Relaxed structures: P63/mmc Ti2AlN(0001) on P-1 In4Sn3O12(001)

10 cells of Ti2AlN(0001) on 2 of In4Sn3O12(001), with [11-20] along [100]; the film is strained by +4.2% and −4.4% in the plane and +0.2% along its normal. The learned potential PET-MAD placed the film on the substrate, for up to three pairs of terminations. DFT then relaxed up to 6 Å on each side of the interface, with the rest of the substrate held and the rest of the film rigid, and the same atoms of each slab alone.

The interface (20 Al, 32 In, 20 N, 96 O, 24 Sn and 40 Ti atoms), relaxed in r2SCAN+rVV10:
232
Lattice="6.1776 0 0 -2.0219 12.367 0 0 0 50.4" pbc="T T F"
O 0.221 0.258 6.779
O -0.79 6.441 6.779
O 2.888 1.635 6.911
O 1.877 7.819 6.911
Sn 4.743 1.059 7.314
Sn 3.732 7.242 7.314
O 5.003 3.173 7.511
O 3.991 9.357 7.511
In 2.939 3.551 7.818
In 1.928 9.735 7.818
O 2.593 5.561 8.12
O 1.582 11.745 8.12
In 1.584 0.534 8.354
In 0.573 6.718 8.354
O 1.408 2.676 8.912
O 0.397 8.859 8.912
O 5.301 1.22 9.282
O 4.29 7.404 9.282
Sn -0.455 3.22 9.443
Sn -1.466 9.403 9.443
O -0.201 5.202 9.68
O -1.212 11.386 9.68
O 3.719 3.621 10.001
O 2.708 9.805 10.001
In 3.414 5.779 10.261
In 2.403 11.963 10.261
O 2.637 0.814 10.45
O 1.626 6.997 10.45
Sn 2.393 2.646 11.32
O 0.324 3.021 11.332
Sn 1.382 8.829 11.32
O -0.687 9.204 11.332
In 0.395 5.579 11.761
In -0.616 11.762 11.761
O 5.528 0.025 11.978
O 2.308 4.69 11.974
O 4.517 6.209 11.978
O 1.297 10.873 11.974
O 1.651 1.329 12.871
O 3.86 2.848 12.875
O 0.64 7.512 12.871
O 2.849 9.031 12.875
In 5.749 1.951 13.052
In 4.738 8.135 13.052
Sn 3.765 4.865 13.534
Sn 2.754 11.048 13.534
O -0.325 4.611 13.588
O -1.336 10.794 13.588
O 4.466 0.529 14.341
O 3.455 6.713 14.341
In 2.623 1.77 14.66
In 1.612 7.953 14.66
O 2.428 3.975 14.849
O 1.417 10.158 14.849
O 0.267 2.336 15.095
O -0.744 8.519 15.095
Sn 0.493 4.346 15.474
Sn -0.518 10.529 15.474
O 1.873 0.14 15.914
O 0.862 6.324 15.914
O 4.761 4.826 15.983
O 3.75 11.009 15.983
In 5.5 0.783 16.248
In 4.489 6.966 16.248
O 3.639 1.979 16.56
O 2.628 8.162 16.56
In 3.416 3.92 17.33
In 2.405 10.104 17.33
O 1.243 4.09 17.394
O 0.232 10.274 17.394
Sn 2.484 0.665 17.84
Sn 1.473 6.848 17.84
O 0.477 1.328 17.942
O -0.534 7.511 17.942
O 3.305 6 17.988
O 2.294 12.183 17.988
O 4.946 3.953 18.939
O 3.935 10.136 18.939
O 2.607 2.441 18.985
O 1.596 8.625 18.985
Sn 0.6 3.104 19.087
Sn -0.411 9.287 19.087
O 0.83 5.862 19.533
O -0.181 12.046 19.533
In 4.834 6.032 19.597
In 3.823 12.216 19.597
O 5.623 1.79 20.367
O 4.612 7.973 20.367
In 3.762 2.986 20.679
In 2.751 9.17 20.679
O 3.49 5.126 20.944
O 2.479 11.31 20.944
O 1.211 3.628 21.013
O 0.2 9.812 21.013
Sn 1.58 5.607 21.454
Sn 0.569 11.79 21.454
O 2.817 1.433 21.832
O 1.806 7.616 21.832
O -0.355 5.978 22.078
O -1.366 12.161 22.078
In 0.461 1.999 22.267
In -0.55 8.183 22.267
O 4.795 3.239 22.587
O 3.784 9.423 22.587
O 2.398 5.342 23.339
O 1.387 11.525 23.339
Sn 4.486 5.087 23.393
Sn 3.475 11.271 23.393
In 3.513 1.818 23.875
In 2.502 8.001 23.875
O 5.402 0.921 24.052
O 1.433 2.44 24.056
O 4.391 7.104 24.052
O 0.422 8.623 24.056
O -1.188 11.435 24.869
O 3.755 3.752 25.006
O -0.201 5.265 24.964
O 2.761 9.902 24.958
In 1.682 4.348 25.127
In 0.662 10.509 25.12
Sn 0.705 1.08 25.519
Sn -0.373 7.303 25.593
O 1.712 7.124 25.693
O 2.761 0.933 25.812
O 0.454 2.898 26.481
O -0.625 9.119 26.511
In 4.867 4.203 26.758
In 3.707 10.302 26.766
O 5.67 0.154 26.861
O 4.543 6.322 26.938
O 1.381 10.856 27.12
O 2.265 4.864 27.206
Sn 2.601 6.815 27.445
Sn 3.585 0.499 27.662
O 3.816 2.872 28.131
O 3.293 8.534 28.131
In 1.67 3.179 28.314
O 0.806 7.244 28.343
O 1.802 1.115 28.52
In 0.244 9.537 28.521
O -0.132 4.3 28.773
O -1.709 10.623 28.824
In -0.025 0.339 29.097
Sn 4.966 2.827 29.848
In 0.206 6.071 29.906
Sn 2.766 9.532 29.888
O 1.812 3.044 31.137
O 3.275 5.525 31.179
O 4.808 7.943 31.204
O 0.4 0.419 31.261
O 3.496 0.541 31.254
O 0.004 10.408 31.296
Ti 0.393 2.195 32.298
Ti 3.301 2.182 32.276
Ti 1.811 4.692 32.275
Ti 4.732 4.705 32.297
Ti 3.224 7.179 32.267
Ti -1.452 9.596 32.345
Ti -0.06 12.068 32.293
Ti 2.988 12.159 32.323
Ti 0.041 7.201 32.411
Ti 1.539 9.664 32.378
N 0.22 3.881 33.428
N 1.868 1.405 33.502
N 4.964 1.401 33.467
N 3.299 3.886 33.481
N 4.753 6.348 33.507
N 1.691 6.356 33.471
N 3.147 8.825 33.504
N -1.584 11.293 33.511
N 1.499 11.298 33.531
N 0.05 8.834 33.554
Ti 1.787 3.087 34.63
Ti 4.894 3.066 34.624
Ti 0.168 5.512 34.627
Ti 3.244 5.546 34.647
Ti 1.625 8.001 34.649
Ti 0.355 0.596 34.654
Ti 3.449 0.605 34.653
Ti 4.688 8.008 34.686
Ti -0.023 10.485 34.694
Ti 3.082 10.482 34.667
Al 0.265 2.305 36.887
Al 3.353 2.305 36.887
Al 1.714 4.779 36.887
Al 4.802 4.779 36.887
Al 0.074 7.252 36.887
Al 3.162 7.252 36.887
Al -1.566 9.726 36.887
Al 1.522 9.726 36.887
Al -0.117 12.199 36.887
Al 2.971 12.199 36.887
Ti 0.341 0.628 39.096
Ti 3.43 0.628 39.096
Ti 1.79 3.101 39.096
Ti 4.879 3.101 39.096
Ti 0.15 5.575 39.096
Ti 3.239 5.575 39.096
Ti 1.599 8.048 39.096
Ti 4.688 8.048 39.096
Ti -0.041 10.522 39.096
Ti 3.048 10.522 39.096
N 1.86 1.443 40.263
N 4.949 1.443 40.263
N 0.22 3.916 40.263
N 3.309 3.916 40.263
N 1.669 6.389 40.263
N 4.758 6.389 40.263
N 0.029 8.863 40.263
N 3.118 8.863 40.263
N -1.611 11.336 40.263
N 1.478 11.336 40.263
Ti 0.29 2.256 41.429
Ti 3.378 2.256 41.429
Ti 1.738 4.729 41.429
Ti 4.827 4.729 41.429
Ti 0.099 7.202 41.429
Ti 3.187 7.202 41.429
Ti -1.541 9.676 41.429
Ti 1.548 9.676 41.429
Ti -0.092 12.149 41.429
Ti 2.996 12.149 41.429
Al 0.383 0.564 43.662
Al 3.471 0.564 43.662
Al 1.832 3.038 43.662
Al 4.92 3.038 43.662
Al 0.192 5.511 43.662
Al 3.28 5.511 43.662
Al 1.641 7.984 43.662
Al 4.729 7.984 43.662
Al 0.001 10.458 43.662
Al 3.09 10.458 43.662

The strained slab of P63/mmc Ti2AlN(0001) alone (20 Al, 20 N and 40 Ti atoms), relaxed in r2SCAN+rVV10:
80
Lattice="6.1776 0 0 -2.0219 12.367 0 0 0 25.6" pbc="T T F"
Ti 0.309 2.164 7.147
Ti 3.398 2.164 7.147
Ti 1.758 4.637 7.147
Ti 4.847 4.637 7.147
Ti 0.118 7.11 7.147
Ti 3.207 7.111 7.147
Ti -1.522 9.584 7.147
Ti 1.567 9.584 7.147
Ti -0.073 12.057 7.147
Ti 3.016 12.057 7.147
N 1.888 1.351 8.276
N 4.977 1.351 8.276
N 0.248 3.824 8.276
N 3.337 3.824 8.276
N 1.697 6.298 8.276
N 4.786 6.297 8.276
N 0.057 8.771 8.276
N 3.146 8.771 8.276
N -1.583 11.244 8.276
N 1.506 11.244 8.276
Ti 0.379 0.532 9.436
Ti 3.468 0.532 9.436
Ti 1.828 3.005 9.436
Ti 4.916 3.005 9.436
Ti 0.188 5.478 9.436
Ti 3.276 5.478 9.436
Ti 1.637 7.952 9.436
Ti 4.725 7.952 9.436
Ti -0.003 10.425 9.436
Ti 3.086 10.425 9.436
Al 0.288 2.236 11.679
Al 3.377 2.236 11.679
Al 1.737 4.709 11.679
Al 4.826 4.709 11.679
Al 0.097 7.182 11.679
Al 3.186 7.182 11.679
Al -1.543 9.656 11.679
Al 1.546 9.656 11.679
Al -0.094 12.129 11.679
Al 2.995 12.129 11.679
Ti 0.365 0.558 13.889
Ti 3.454 0.558 13.889
Ti 1.814 3.032 13.889
Ti 4.902 3.032 13.889
Ti 0.174 5.505 13.889
Ti 3.263 5.505 13.889
Ti 1.623 7.978 13.889
Ti 4.712 7.978 13.889
Ti -0.017 10.452 13.889
Ti 3.072 10.452 13.889
N 1.884 1.373 15.055
N 4.973 1.373 15.055
N 0.244 3.846 15.055
N 3.333 3.846 15.055
N 1.693 6.32 15.055
N 4.782 6.32 15.055
N 0.053 8.793 15.055
N 3.142 8.793 15.055
N -1.587 11.267 15.055
N 1.502 11.267 15.055
Ti 0.313 2.186 16.222
Ti 3.402 2.186 16.222
Ti 1.762 4.659 16.222
Ti 4.851 4.659 16.222
Ti 0.122 7.133 16.222
Ti 3.211 7.133 16.222
Ti -1.518 9.606 16.222
Ti 1.571 9.606 16.222
Ti -0.069 12.08 16.222
Ti 3.02 12.08 16.222
Al 0.406 0.494 18.455
Al 3.495 0.494 18.455
Al 1.855 2.968 18.455
Al 4.944 2.968 18.455
Al 0.215 5.441 18.455
Al 3.304 5.441 18.455
Al 1.664 7.915 18.455
Al 4.753 7.915 18.455
Al 0.024 10.388 18.455
Al 3.113 10.388 18.455

The interface (20 Al, 32 In, 20 N, 96 O, 24 Sn and 40 Ti atoms), relaxed in r2SCAN+rVV10:
232
Lattice="6.1776 0 0 -2.0219 12.367 0 0 0 50.4" pbc="T T F"
O 4.447 5.146 6.837
O 3.436 11.33 6.837
O 1.806 0.513 7.092
O 0.795 6.696 7.092
In 2.718 5.996 7.224
In 1.707 12.18 7.224
O 3.906 2.102 7.638
O 2.895 8.286 7.638
Sn 1.921 2.302 8.013
Sn 0.911 8.485 8.013
O 1.469 4.237 8.163
O 0.458 10.421 8.163
In -0.515 5.463 8.454
In -1.526 11.647 8.454
O 0.368 1.51 9.033
O -0.643 7.693 9.033
O 3.297 6.157 9.307
O 2.286 12.341 9.307
Sn 4.653 1.959 9.552
Sn 3.642 8.143 9.552
O 4.99 3.924 9.906
O 3.979 10.108 9.906
O 2.67 2.463 10.013
O 1.659 8.646 10.013
In 2.342 4.613 10.307
In 1.331 10.797 10.307
O 0.511 5.729 10.523
O -0.5 11.912 10.523
In 1.315 1.469 11.375
In 0.303 7.653 11.375
O 5.338 1.75 11.485
O 4.327 7.933 11.485
Sn -0.62 4.428 11.846
Sn -1.631 10.612 11.846
O 1.222 3.585 12.012
O 3.56 5.096 11.966
O 0.211 9.768 12.012
O 2.549 11.28 11.966
O 0.524 0.026 13.01
O 2.863 1.538 12.964
O -0.486 6.21 13.01
O 1.852 7.721 12.964
Sn 4.695 0.689 13.112
Sn 3.684 6.873 13.112
O 4.925 3.447 13.558
In 2.752 3.617 13.621
O 3.914 9.631 13.558
In 1.741 9.801 13.621
O 2.529 5.559 14.392
O 1.518 11.742 14.392
In 1.679 0.572 14.703
In 0.668 6.755 14.703
O 5.306 1.214 15.038
O 1.407 2.712 14.969
O 4.295 7.397 15.038
O 0.396 8.895 14.969
Sn -0.502 3.192 15.478
Sn -1.513 9.376 15.478
O -0.276 5.202 15.856
O -1.287 11.385 15.856
O 3.74 3.563 16.103
O 2.729 9.746 16.103
In 3.545 5.768 16.292
In 2.533 11.951 16.292
O 2.712 0.825 16.611
O 1.702 7.008 16.611
Sn 2.403 2.673 17.417
O 0.315 2.927 17.364
Sn 1.392 8.856 17.417
O -0.696 9.111 17.364
In 0.419 5.586 17.899
In -0.592 11.77 17.899
O 5.528 0.025 18.081
O 2.308 4.69 18.077
O 4.517 6.209 18.081
O 1.297 10.873 18.077
O 1.651 1.329 18.974
O 3.86 2.848 18.978
O 0.64 7.512 18.974
O 2.849 9.031 18.978
In 5.749 1.951 19.155
In 4.738 8.135 19.155
Sn 3.765 4.865 19.637
Sn 2.754 11.048 19.637
O -0.325 4.611 19.69
O -1.336 10.794 19.69
O 4.466 0.529 20.443
O 3.455 6.713 20.443
In 2.623 1.77 20.762
In 1.612 7.953 20.762
O 2.428 3.975 20.951
O 1.417 10.158 20.951
O 0.267 2.336 21.198
O -0.744 8.519 21.198
Sn 0.493 4.346 21.576
Sn -0.518 10.529 21.576
O 1.873 0.14 22.016
O 0.862 6.324 22.016
O 4.761 4.826 22.085
O 3.75 11.009 22.085
In 5.5 0.783 22.351
In 4.489 6.966 22.351
O 3.639 1.979 22.663
O 2.628 8.162 22.663
In 3.416 3.92 23.433
In 2.405 10.104 23.433
O 1.243 4.09 23.497
O 0.232 10.274 23.497
Sn 2.484 0.665 23.942
Sn 1.473 6.848 23.942
O 0.477 1.328 24.044
O -0.534 7.511 24.044
O 3.305 6 24.09
O 2.294 12.183 24.09
O 3.929 10.128 25.039
O 2.622 2.441 25.116
O 4.924 4.002 25.149
O 1.597 8.591 25.1
Sn 0.603 3.113 25.181
Sn -0.431 9.254 25.165
O 0.847 5.868 25.602
In 3.828 12.244 25.595
O -0.201 12.134 25.707
In 4.825 6.063 25.788
O 5.678 1.794 26.494
O 4.583 7.996 26.539
In 3.831 2.93 26.81
In 2.721 9.148 26.775
O 2.494 11.354 26.949
O 0.209 9.778 27.048
O 1.233 3.688 27.101
O 3.568 5.023 27.436
Sn 1.616 5.658 27.44
Sn 0.488 11.745 27.601
O 2.729 1.613 28.106
O -0.23 5.983 28.113
O 2.223 7.442 28.058
In 0.64 2.055 28.389
O -1.352 12.296 28.459
In -0.788 8.483 28.604
O 5.024 3.088 28.817
O 3.41 9.61 28.821
Sn 3.033 11.601 29.107
Sn 4.733 5.066 29.441
In 1.752 8.411 29.932
In 3.793 1.679 29.967
O 0.536 1.693 31.146
O 1.925 4.168 31.194
O 3.313 6.699 31.23
O -1.334 9.075 31.321
O 3.27 11.456 31.26
O 0.162 11.56 31.267
Ti 1.989 0.835 32.295
Ti 5.26 0.871 32.341
Ti 0.434 3.355 32.262
Ti 3.409 3.397 32.333
Ti 1.856 5.834 32.276
Ti 4.887 5.834 32.301
Ti -1.359 10.74 32.317
Ti 1.681 10.821 32.342
Ti 0.168 8.311 32.373
Ti 3.383 8.268 32.396
N 0.562 0.064 33.524
N 3.647 0.065 33.481
N 5.077 2.546 33.466
N 1.966 2.558 33.489
N 0.342 5.013 33.471
N 3.42 5.026 33.498
N 1.801 7.484 33.513
N 4.899 7.463 33.538
N 0.183 9.949 33.533
N 3.275 9.961 33.534
Ti 3.58 1.721 34.639
Ti 5.019 4.184 34.632
Ti 0.287 6.657 34.648
Ti 0.473 1.745 34.651
Ti 1.918 4.205 34.655
Ti 3.366 6.661 34.68
Ti -1.338 9.137 34.706
Ti 1.749 9.139 34.673
Ti 0.114 11.626 34.67
Ti 3.196 11.627 34.669
Al 2.032 0.966 36.895
Al 5.121 0.966 36.895
Al 0.392 3.44 36.895
Al 3.481 3.44 36.895
Al 1.841 5.913 36.895
Al 4.93 5.913 36.895
Al 0.201 8.387 36.895
Al 3.29 8.387 36.895
Al -1.439 10.86 36.895
Al 1.65 10.86 36.895
Ti 0.469 1.762 39.105
Ti 3.558 1.762 39.105
Ti 1.918 4.236 39.105
Ti 5.007 4.236 39.105
Ti 0.278 6.709 39.105
Ti 3.367 6.709 39.105
Ti -1.362 9.182 39.105
Ti 1.727 9.182 39.105
Ti 0.087 11.656 39.105
Ti 3.176 11.656 39.105
N 0.539 0.104 40.271
N 3.628 0.104 40.271
N 1.988 2.577 40.271
N 5.077 2.577 40.271
N 0.348 5.05 40.271
N 3.437 5.05 40.271
N 1.797 7.524 40.271
N 4.886 7.524 40.271
N 0.157 9.997 40.271
N 3.246 9.997 40.271
Ti 2.057 0.917 41.437
Ti 5.146 0.917 41.437
Ti 0.417 3.39 41.437
Ti 3.506 3.39 41.437
Ti 1.866 5.863 41.437
Ti 4.955 5.863 41.437
Ti 0.226 8.337 41.437
Ti 3.315 8.337 41.437
Ti -1.414 10.81 41.437
Ti 1.675 10.81 41.437
Al 0.51 1.698 43.67
Al 3.599 1.698 43.67
Al 1.959 4.172 43.67
Al 5.048 4.172 43.67
Al 0.319 6.645 43.67
Al 3.408 6.645 43.67
Al -1.321 9.119 43.67
Al 1.768 9.119 43.67
Al 0.128 11.592 43.67
Al 3.217 11.592 43.67

The interface (20 Al, 32 In, 20 N, 96 O, 24 Sn and 40 Ti atoms), relaxed in r2SCAN+rVV10:
232
Lattice="6.1776 0 0 -2.0219 12.367 0 0 0 50.4" pbc="T T F"
O 4.108 0.141 6.67
O 3.097 6.325 6.67
Sn 4.193 1.909 7.415
O 2.309 2.599 7.443
Sn 3.182 8.092 7.415
O 1.298 8.782 7.443
O 4.797 3.777 7.565
O 3.786 9.961 7.565
In 2.399 4.721 7.846
In 1.388 10.905 7.846
O 0.556 5.727 8.225
O -0.455 11.91 8.225
In 1.3 1.475 9.009
O 5.33 1.602 9.05
In 0.289 7.658 9.009
O 4.319 7.786 9.05
Sn -0.599 4.452 9.407
Sn -1.61 10.636 9.407
O 3.56 5.099 9.575
O 2.549 11.283 9.575
O 1.194 3.542 9.67
O 0.183 9.726 9.67
O 2.895 1.539 10.527
O 1.884 7.723 10.527
O 0.524 0.039 10.636
O -0.487 6.222 10.636
Sn 4.699 0.647 10.762
Sn 3.689 6.831 10.762
O 4.914 3.483 11.16
In 2.749 3.615 11.216
O 3.903 9.666 11.16
In 1.738 9.799 11.216
O 2.516 5.556 12.01
O 1.505 11.74 12.01
In 1.679 0.572 12.315
In 0.668 6.755 12.315
O 5.306 1.214 12.649
O 1.407 2.712 12.58
O 4.295 7.397 12.649
O 0.396 8.895 12.58
Sn -0.502 3.192 13.089
Sn -1.513 9.376 13.089
O -0.276 5.202 13.468
O -1.287 11.385 13.468
O 3.74 3.563 13.714
O 2.729 9.746 13.714
In 3.545 5.768 13.903
In 2.533 11.951 13.903
O 2.712 0.825 14.222
O 1.702 7.008 14.222
Sn 2.403 2.673 15.028
O 0.315 2.927 14.975
Sn 1.392 8.856 15.028
O -0.696 9.111 14.975
In 0.419 5.586 15.511
In -0.592 11.77 15.511
O 5.528 0.025 15.692
O 2.308 4.69 15.688
O 4.517 6.209 15.692
O 1.297 10.873 15.688
O 1.651 1.329 16.585
O 3.86 2.848 16.589
O 0.64 7.512 16.585
O 2.849 9.031 16.589
In 5.749 1.951 16.766
In 4.738 8.135 16.766
Sn 3.765 4.865 17.248
Sn 2.754 11.048 17.248
O -0.325 4.611 17.302
O -1.336 10.794 17.302
O 4.466 0.529 18.054
O 3.455 6.713 18.054
In 2.623 1.77 18.374
In 1.612 7.953 18.374
O 2.428 3.975 18.563
O 1.417 10.158 18.563
O 0.267 2.336 18.809
O -0.744 8.519 18.809
Sn 0.493 4.346 19.188
Sn -0.518 10.529 19.188
O 1.873 0.14 19.628
O 0.862 6.324 19.628
O 4.761 4.826 19.697
O 3.75 11.009 19.697
In 5.5 0.783 19.962
In 4.489 6.966 19.962
O 3.639 1.979 20.274
O 2.628 8.162 20.274
In 3.416 3.92 21.044
In 2.405 10.104 21.044
O 1.243 4.09 21.108
O 0.232 10.274 21.108
Sn 2.484 0.665 21.554
Sn 1.473 6.848 21.554
O 0.477 1.328 21.656
O 3.305 6 21.702
O -0.534 7.511 21.656
O 2.294 12.183 21.702
O 2.607 2.441 22.699
O 4.946 3.953 22.653
O 1.596 8.625 22.699
O 3.935 10.136 22.653
Sn 0.6 3.104 22.801
Sn -0.411 9.287 22.801
O 0.83 5.862 23.247
O -0.181 12.046 23.247
In 4.834 6.032 23.311
In 3.823 12.216 23.311
O 5.623 1.79 24.081
O 4.612 7.973 24.081
In 3.762 2.986 24.393
In 2.751 9.17 24.393
O 1.211 3.628 24.727
O 3.49 5.126 24.658
O 0.2 9.812 24.727
O 2.479 11.31 24.658
Sn 1.574 5.599 25.168
Sn 0.556 11.779 25.171
O 2.757 1.45 25.514
O 1.813 7.604 25.557
O -0.345 5.967 25.728
O -1.381 12.181 25.781
In -0.554 8.185 25.945
In 0.47 2.003 25.987
O 4.795 3.24 26.288
O 3.766 9.455 26.302
Sn 4.433 5.106 26.968
O 2.359 5.152 27.027
Sn 3.455 11.295 27.094
O 1.349 11.475 27.074
In 3.399 1.952 27.477
O 4.352 7.08 27.537
In 2.488 8.064 27.577
O 5.156 0.925 27.667
O 0.408 8.731 27.716
O 1.386 2.243 27.926
O -0.355 5.197 28.633
O -1.268 11.698 28.63
O 3.64 3.694 28.686
O 2.812 9.95 28.738
In 0.656 10.578 28.89
In 1.819 4.784 29.146
O 1.711 6.926 29.214
Sn -0.327 7.295 29.175
Sn 0.245 1.208 29.34
In 5.051 3.822 30.186
In 4.36 9.593 30.166
O 1.678 2.132 31.296
O 1.266 12.231 31.347
O -0.129 6.381 31.412
O 1.321 8.881 31.45
O -1.91 12.244 31.408
Ti 2.967 3.115 32.434
Ti 1.374 5.592 32.443
Ti 1.194 10.566 32.415
Ti 4.738 0.513 32.502
Ti 1.673 0.59 32.482
Ti 0.117 3.022 32.527
Ti 4.545 5.619 32.514
Ti -0.167 8.041 32.508
Ti 2.803 8.148 32.472
Ti 4.378 10.613 32.681
N 4.65 2.275 33.575
N -0.071 4.744 33.64
N 3.014 4.757 33.63
N 1.357 7.241 33.666
N 4.446 7.242 33.654
N -0.253 9.718 33.712
N 2.813 9.718 33.693
N 1.617 2.258 33.771
N 1.209 12.17 33.835
N -1.889 12.198 33.872
Ti 3.188 1.498 34.832
Ti 4.585 3.933 34.785
Ti 1.518 3.967 34.84
Ti -0.148 6.403 34.838
Ti 2.942 6.414 34.797
Ti 1.297 8.907 34.844
Ti 4.398 8.863 34.85
Ti 0.047 1.502 34.863
Ti 2.752 11.338 34.908
Ti -0.314 11.358 34.898
Al 1.605 0.711 37.09
Al 4.694 0.711 37.09
Al -0.035 3.184 37.09
Al 3.054 3.184 37.09
Al 1.414 5.658 37.09
Al 4.503 5.658 37.09
Al -0.226 8.131 37.09
Al 2.863 8.131 37.09
Al 1.223 10.605 37.09
Al 4.312 10.605 37.09
Ti 0.042 1.507 39.3
Ti 3.131 1.507 39.3
Ti 1.491 3.98 39.3
Ti 4.58 3.98 39.3
Ti -0.149 6.454 39.3
Ti 2.94 6.454 39.3
Ti 1.3 8.927 39.3
Ti 4.389 8.927 39.3
Ti -0.34 11.4 39.3
Ti 2.749 11.4 39.3
N 1.561 2.322 40.466
N 4.65 2.322 40.466
N -0.079 4.795 40.466
N 3.01 4.795 40.466
N 1.37 7.268 40.466
N 4.459 7.268 40.466
N -0.27 9.742 40.466
N 2.819 9.742 40.466
N -1.91 12.215 40.466
N 1.179 12.215 40.466
Ti 1.63 0.661 41.632
Ti 4.719 0.661 41.632
Ti -0.01 3.135 41.632
Ti 3.079 3.135 41.632
Ti 1.439 5.608 41.632
Ti 4.528 5.608 41.632
Ti -0.201 8.081 41.632
Ti 2.888 8.081 41.632
Ti 1.248 10.555 41.632
Ti 4.337 10.555 41.632
Al 0.083 1.443 43.866
Al 3.172 1.443 43.866
Al 1.532 3.917 43.866
Al 4.621 3.917 43.866
Al -0.107 6.39 43.866
Al 2.981 6.39 43.866
Al 1.341 8.863 43.866
Al 4.43 8.863 43.866
Al -0.299 11.337 43.866
Al 2.79 11.337 43.866
